Relaxed structures: R-3m Bi(0001) on F-43m ZnS(100)

5 cells of Bi(0001) on 6 of ZnS(100), with [10-10] along [01-1]; the film is strained by +0.7% and −3.1% in the plane and +1.9% along its normal. The learned potential PET-MAD placed the film on the substrate, for up to three pairs of terminations. DFT then relaxed up to 6 Å on each side of the interface, with the rest of the substrate held and the rest of the film rigid, and the same atoms of each slab alone.

The strained slab of R-3m Bi(0001) alone (Bi30), relaxed in r2SCAN+rVV10:
30
Lattice="0 7.595 0 -11.3925 -3.7975 0 0 0 23.04" pbc="T T F"
Bi -11.39 0.047 6.534
Bi -6.833 0.048 6.535
Bi -2.276 0.047 6.535
Bi -9.112 3.845 6.535
Bi -4.554 3.845 6.535
Bi -9.112 -1.185 8.172
Bi -4.555 -1.185 8.172
Bi -11.391 2.612 8.172
Bi -6.834 2.613 8.172
Bi -2.277 2.613 8.172
Bi -9.117 1.413 10.698
Bi -4.561 1.413 10.698
Bi -0.003 1.413 10.698
Bi -6.839 5.21 10.698
Bi -2.282 5.21 10.698
Bi -6.838 0.182 12.324
Bi -2.281 0.182 12.324
Bi -9.117 3.979 12.324
Bi -4.56 3.979 12.324
Bi -0.003 3.979 12.324
Bi -9.123 -1.007 14.901
Bi -4.566 -1.007 14.901
Bi -6.844 2.79 14.901
Bi -2.287 2.79 14.901
Bi -0.009 6.588 14.901
Bi -6.843 -2.239 16.528
Bi -9.122 1.559 16.528
Bi -4.565 1.559 16.528
Bi -0.008 1.558 16.528
Bi -2.286 5.356 16.528

The interface (Bi30S42Zn42), relaxed in r2SCAN+rVV10:
114
Lattice="0 7.595 0 -11.3925 -3.7975 0 0 0 46.08" pbc="T T F"
S -7.599 1.899 7.139
S -0.004 1.899 7.139
S -3.802 5.696 7.139
Zn -3.8 -0.449 8.747
Zn -7.599 0.452 8.749
Zn -0.004 0.452 8.749
Zn -7.597 3.349 8.747
Zn -0.002 3.349 8.747
Zn -3.801 4.25 8.749
S -9.5 0.003 10.012
S -5.699 0.003 10.01
S -1.905 0.003 10.012
S -9.496 3.801 10.01
S -5.702 3.801 10.012
S -1.901 3.8 10.01
Zn -9.471 -1.896 11.365
Zn -5.725 -1.896 11.366
Zn -9.522 1.902 11.366
Zn -5.673 1.902 11.365
Zn -1.927 1.902 11.366
Zn -1.876 5.699 11.365
S -7.598 -1.898 12.721
S -7.598 1.899 12.692
S -3.8 1.899 12.721
S -0.003 1.899 12.692
S -3.8 5.696 12.692
S -0.003 5.697 12.721
Zn -7.595 0 14.047
Zn -3.797 0 14.047
Zn 0 0 14.047
Zn -7.595 3.798 14.047
Zn -3.797 3.797 14.047
Zn 0 3.798 14.047
S -9.494 0 15.39
S -5.696 0 15.39
S -1.899 0 15.39
S -9.494 3.798 15.39
S -5.696 3.797 15.39
S -1.899 3.798 15.39
Zn -9.494 -1.899 16.733
Zn -5.696 -1.899 16.733
Zn -9.494 1.899 16.733
Zn -5.696 1.899 16.733
Zn -1.899 1.899 16.733
Zn -1.899 5.696 16.733
S -7.595 -1.899 18.075
S -7.595 1.899 18.075
S -3.797 1.899 18.075
S 0 1.899 18.075
S -3.797 5.696 18.075
S 0 5.696 18.075
Zn -7.595 0 19.418
Zn -3.797 0 19.418
Zn 0 0 19.418
Zn -7.595 3.798 19.418
Zn -3.797 3.797 19.418
Zn 0 3.798 19.418
S -9.493 -0.017 20.754
S -5.698 -0.008 20.776
S -1.899 0.003 20.751
S -9.493 3.81 20.768
S -5.697 3.805 20.752
S -1.898 3.794 20.774
Zn -9.489 -1.882 22.128
Zn -9.498 1.878 22.074
Zn -5.683 1.923 22.094
Zn -1.876 1.874 22.109
Zn -5.716 5.67 22.12
Zn -1.917 5.72 22.098
S -7.598 1.9 23.414
S -0.004 5.695 23.42
S -11.38 -1.919 23.503
S -7.603 -1.918 23.52
S -3.779 1.902 23.45
S -3.814 5.698 23.471
Zn -7.189 0.025 24.723
Zn -4.232 -0.001 24.726
Zn -3.361 3.782 24.73
Zn -0.4 3.816 24.72
Zn -8.025 3.748 24.764
Zn -10.976 3.757 24.76
S -5.711 0.247 26.308
S -1.876 3.932 26.318
S -9.504 3.502 26.354
Bi -9.623 -1.714 28.881
Bi -2.832 1.918 28.932
Bi -7.347 1.984 28.929
Bi -5.032 5.712 28.929
Bi -0.5 5.804 28.922
Bi -0.48 0.783 30.531
Bi -7.373 4.566 30.528
Bi -5.094 0.692 30.571
Bi -9.624 0.802 30.587
Bi -2.751 4.5 30.559
Bi -7.365 -0.433 33.07
Bi -2.804 -0.434 33.064
Bi -9.641 3.369 33.07
Bi -5.085 3.364 33.063
Bi -0.525 3.364 33.072
Bi -9.638 -1.663 34.694
Bi -5.081 -1.663 34.694
Bi -7.359 2.134 34.694
Bi -2.803 2.134 34.694
Bi -0.524 5.932 34.694
Bi -9.644 0.945 37.272
Bi -5.087 0.945 37.272
Bi -0.53 0.945 37.272
Bi -7.365 4.743 37.272
Bi -2.808 4.743 37.272
Bi -7.364 -0.287 38.899
Bi -2.807 -0.287 38.899
Bi -9.643 3.511 38.899
Bi -5.086 3.511 38.899
Bi -0.529 3.511 38.899
